Orthorhombic Y2InGe from first principles

Y2InGe was derived from La2InGe (Amm2; itself a constructed crystal) by replacing La by Y.

The geometry is from r2SCAN (our DFT code, 500 eV cutoff) under symmetry constraints. Values from PBEsol (our DFT code) follow a separate relaxation.

Computing times, on virtual CPUs of a shared AMD EPYC server
Method | k-points | One run
r2SCAN (our DFT code) | 9×9×9 | 55 s on 1 CPU
PBEsol (our DFT code) | 9×9×9 | 50 s on 1 CPU
mBEEF (VASP) | 9×9×9 | not given
r2SCAN+SOC (our DFT code) | 9×9×9 | 2.5 min on 1 CPU
HSE06 (our DFT code) | 7×7×7 | 50 s on 4 CPUs
HSE03+SOC (our DFT code) | 7×7×7 | 2.2 min on 12 CPUs
One run is the wall time to compute the 4-atom cell from scratch, at fixed geometry with those k-points, plus any analysis of its bands, orbitals and charges, which differs between methods.

The plasma energy is the unscreened one, from the bands' slopes on the Fermi surface, which was sampled on a fine grid of its own, and not on the k-mesh. It is not the plasmon's energy, which is shifted by transitions between bands. Among metals that have been measured, Drude fits to optical data mostly come within 10% of such values for simple and noble metals. They are up to about 40% lower for transition metals and their compounds, and lower still for strongly correlated ones. The mean over directions is a root mean square. The resistivity is only the part that phonons cause in a perfect, ordered crystal, by the Boltzmann equation with harmonic phonons and no thermal expansion. In tests, half of 74 compounds measured 1.1 to 2 times r2SCAN's value, or 1.2 to 2.1 times PBEsol's, in part from their defects. A quarter measured more, carbides often several times as much, and a few about a third less than was computed. The mean over directions is the inverse of the mean conductivity, and is near a polycrystal's value.

{"space_group": "Amm2 (No. 38)", "abc_angstrom": [4.125, 4.441, 11.109], "angles": [90, 90, 90], "sites": [["Ge", "2b", 0.5, 0, 0.45], ["In", "2a", 0, 0, 0.2822], ["Y", "2a", 0, 0, 0.9997], ["Y", "2b", 0.5, 0, 0.7206]]}

At 0 K, r2SCAN finds no imaginary vibration in a supercell of 108 atoms.

Formation energy (eV/atom): r2SCAN gives −0.814, PBEsol gives −0.743
Volume per atom (Å³): r2SCAN gives 25.44, PBEsol gives 24.62
Resistivity from phonons at 300 K (mean over directions), in μΩ cm: r2SCAN gives 37.8, PBEsol gives 36.0
Drude plasma energy (mean over directions), in eV: r2SCAN gives 3.38, PBEsol gives 3.29

It has no band gap in r2SCAN, and the states at the Fermi level are mainly Y d. It has none in HSE06 or HSE03+SOC either.